Relaxed structures from a DFT study of atomic N adsorbed on 4H-SiC(0001), with one H on each top Si atom

They can include metastable forms and reference structures, such as a clean host or a free molecule. Learned potentials proposed many of the starting structures, and made any amorphous part.

A slab (C48H24NSi48, net moment 1 μB), relaxed in r2SCAN+rVV10 with the first 36 atoms held:
121
Lattice="10.6518 0 0 -5.3259 9.2248 0 0 0 28" pbc="T T F"
H 0 0 5
H 5.326 0 5
H 2.663 1.537 5
H 7.989 1.537 5
H 0 3.075 5
H 5.326 3.075 5
H -2.663 4.612 5
H 2.663 4.612 5
H 0 6.15 5
H 5.326 6.15 5
H -2.663 7.687 5
H 2.663 7.687 5
C 0 0 6.098
C 5.326 0 6.098
C 2.663 1.537 6.098
C 7.989 1.537 6.098
C 0 3.075 6.098
C 5.326 3.075 6.098
C -2.663 4.612 6.098
C 2.663 4.612 6.098
C 0 6.15 6.098
C 5.326 6.15 6.098
C -2.663 7.687 6.098
C 2.663 7.687 6.098
Si 3.551 0 6.729
Si 8.877 0 6.729
Si 0.888 1.537 6.729
Si 6.213 1.537 6.729
Si -1.775 3.075 6.729
Si 3.551 3.075 6.729
Si 0.888 4.612 6.729
Si 6.213 4.612 6.729
Si -1.775 6.15 6.729
Si 3.551 6.15 6.729
Si -4.438 7.687 6.729
Si 0.888 7.687 6.729
C 8.872 0.001 8.624
C 0.892 1.529 8.607
C 6.213 1.54 8.619
C -1.775 3.076 8.617
C 3.552 3.079 8.624
C 0.887 4.612 8.617
C 6.213 4.613 8.614
C -1.776 6.151 8.615
C 3.548 6.152 8.619
C -4.437 7.684 8.615
C 0.887 7.688 8.614
C -1.773 9.222 8.615
Si 5.328 0 9.245
Si 2.667 1.534 9.239
Si 0.007 3.062 9.231
Si 7.985 4.616 9.242
Si 5.325 6.148 9.245
Si -0.001 6.155 9.242
Si -2.662 7.686 9.249
Si 5.327 9.22 9.239
Si 7.985 1.544 9.254
Si 5.332 3.08 9.255
Si 2.66 4.619 9.254
Si 2.655 7.685 9.255
C 5.33 0.002 11.126
C 2.673 1.531 11.116
C 7.985 1.552 11.146
C 0.016 3.047 11.101
C 5.34 3.088 11.145
C -2.666 4.626 11.126
C 2.653 4.623 11.146
C 5.322 6.147 11.126
C -0.01 6.159 11.126
C -2.663 7.687 11.136
C 2.645 7.681 11.145
C 5.327 9.213 11.116
Si 4.449 1.545 11.75
Si 9.767 1.518 11.749
Si 1.791 3.063 11.749
Si -0.875 4.59 11.695
Si 4.426 7.681 11.75
Si 1.775 0 11.756
Si 7.1 0.01 11.773
Si 7.122 3.107 11.805
Si 4.431 4.618 11.773
Si 1.737 6.148 11.806
Si 7.095 6.153 11.774
Si -0.887 7.694 11.774
C -0.712 4.308 13.502
C 1.77 0.009 13.65
C 9.766 1.445 13.632
C 4.468 1.569 13.629
C 1.854 3.027 13.632
C 4.395 7.677 13.629
C 7.102 0.027 13.669
C 7.151 3.15 13.728
C 4.414 4.626 13.669
C 1.685 6.144 13.728
C 7.037 6.198 13.659
C -0.898 7.767 13.659
Si 0.115 2.875 14.238
Si 5.331 0.063 14.267
Si 2.716 1.517 14.262
Si 8.016 1.559 14.293
Si 5.322 3.1 14.286
Si 2.631 4.6 14.293
Si 5.269 6.177 14.267
Si -2.678 7.713 14.262
Si 2.644 7.704 14.286
Si 5.317 9.169 14.262
Si 7.778 4.762 14.564
N -1.16 5.083 14.626
Si -0.024 6.407 14.565
H 0.084 2.928 15.722
H 5.309 0.097 15.755
H 2.721 1.512 15.752
H 8.052 1.533 15.783
H 5.272 3.059 15.773
H 2.635 4.555 15.783
H 5.251 6.213 15.755
H -2.662 7.685 15.755
H 2.704 7.726 15.773
H 5.319 9.162 15.752
H 7.284 4.733 15.964
H 0.248 6.821 15.964

A slab (C48H24NSi48, net moment 1 μB), relaxed in r2SCAN+rVV10 with the first 36 atoms held:
121
Lattice="10.6518 0 0 -5.3259 9.2248 0 0 0 28" pbc="T T F"
H 0 0 5
H 5.326 0 5
H 2.663 1.537 5
H 7.989 1.537 5
H 0 3.075 5
H 5.326 3.075 5
H -2.663 4.612 5
H 2.663 4.612 5
H 0 6.15 5
H 5.326 6.15 5
H -2.663 7.687 5
H 2.663 7.687 5
C 0 0 6.098
C 5.326 0 6.098
C 2.663 1.537 6.098
C 7.989 1.537 6.098
C 0 3.075 6.098
C 5.326 3.075 6.098
C -2.663 4.612 6.098
C 2.663 4.612 6.098
C 0 6.15 6.098
C 5.326 6.15 6.098
C -2.663 7.687 6.098
C 2.663 7.687 6.098
Si 3.551 0 6.729
Si 8.877 0 6.729
Si 0.888 1.537 6.729
Si 6.213 1.537 6.729
Si -1.775 3.075 6.729
Si 3.551 3.075 6.729
Si 0.888 4.612 6.729
Si 6.213 4.612 6.729
Si -1.775 6.15 6.729
Si 3.551 6.15 6.729
Si -4.438 7.687 6.729
Si 0.888 7.687 6.729
C 3.551 0 8.617
C 8.877 0 8.616
C 0.888 1.538 8.617
C 6.213 1.537 8.617
C -1.775 3.075 8.617
C 3.551 3.075 8.616
C 0.888 4.612 8.617
C 6.214 4.612 8.617
C -1.775 6.15 8.617
C 3.551 6.15 8.617
C -4.438 7.687 8.617
C 0.888 7.687 8.617
Si 0 0 9.245
Si 5.326 -0.001 9.247
Si 2.663 1.538 9.245
Si 7.989 1.537 9.245
Si 0 3.075 9.246
Si 5.326 3.075 9.245
Si -2.663 4.613 9.246
Si 2.664 4.612 9.245
Si 0 6.15 9.247
Si 5.327 6.15 9.246
Si -2.663 7.687 9.247
Si 2.664 7.687 9.245
C 0 0 11.128
C 2.663 1.538 11.128
C 7.989 1.537 11.128
C 0 3.076 11.131
C 5.325 3.075 11.127
C -2.663 4.613 11.13
C 2.664 4.612 11.128
C 0 6.15 11.131
C 5.327 6.15 11.13
C -2.663 7.687 11.131
C 2.664 7.687 11.128
C 0 9.224 11.13
Si 1.775 0.001 11.763
Si 7.101 -0.001 11.763
Si -0.887 1.538 11.763
Si 4.438 1.537 11.763
Si 1.776 3.075 11.764
Si 7.101 3.074 11.76
Si -0.888 4.613 11.766
Si 4.439 4.612 11.763
Si 1.777 6.15 11.763
Si -3.55 6.15 11.767
Si -0.888 7.687 11.769
Si 4.439 7.688 11.764
C 7.102 3.075 13.649
C 1.775 0.002 13.651
C 7.102 -0.001 13.655
C -0.887 1.538 13.656
C 4.439 1.537 13.655
C 1.776 3.076 13.655
C -0.884 4.614 13.663
C 4.439 4.612 13.655
C -3.549 6.152 13.662
C 1.778 6.15 13.651
C -0.887 7.687 13.662
C 4.44 7.688 13.656
Si 0.002 0 14.271
Si 5.327 0.001 14.275
Si 2.663 1.537 14.271
Si 7.989 1.537 14.264
Si 0.002 3.074 14.275
Si 5.327 3.075 14.265
Si 2.663 4.614 14.271
Si 7.988 4.61 14.272
Si 0.007 6.154 14.286
Si 5.326 6.15 14.275
Si -2.663 7.694 14.286
Si 2.664 7.686 14.271
H 0.003 0.001 15.762
H 5.331 0.008 15.765
H 2.663 1.537 15.761
H 7.985 1.537 15.757
H 0.006 3.065 15.765
H 5.331 3.073 15.758
H 2.663 4.614 15.762
H 5.319 6.148 15.765
H 0.047 6.166 15.77
H -2.674 7.735 15.77
H 2.663 7.686 15.761
N -2.569 4.767 16.003
H 7.745 3.997 16.581
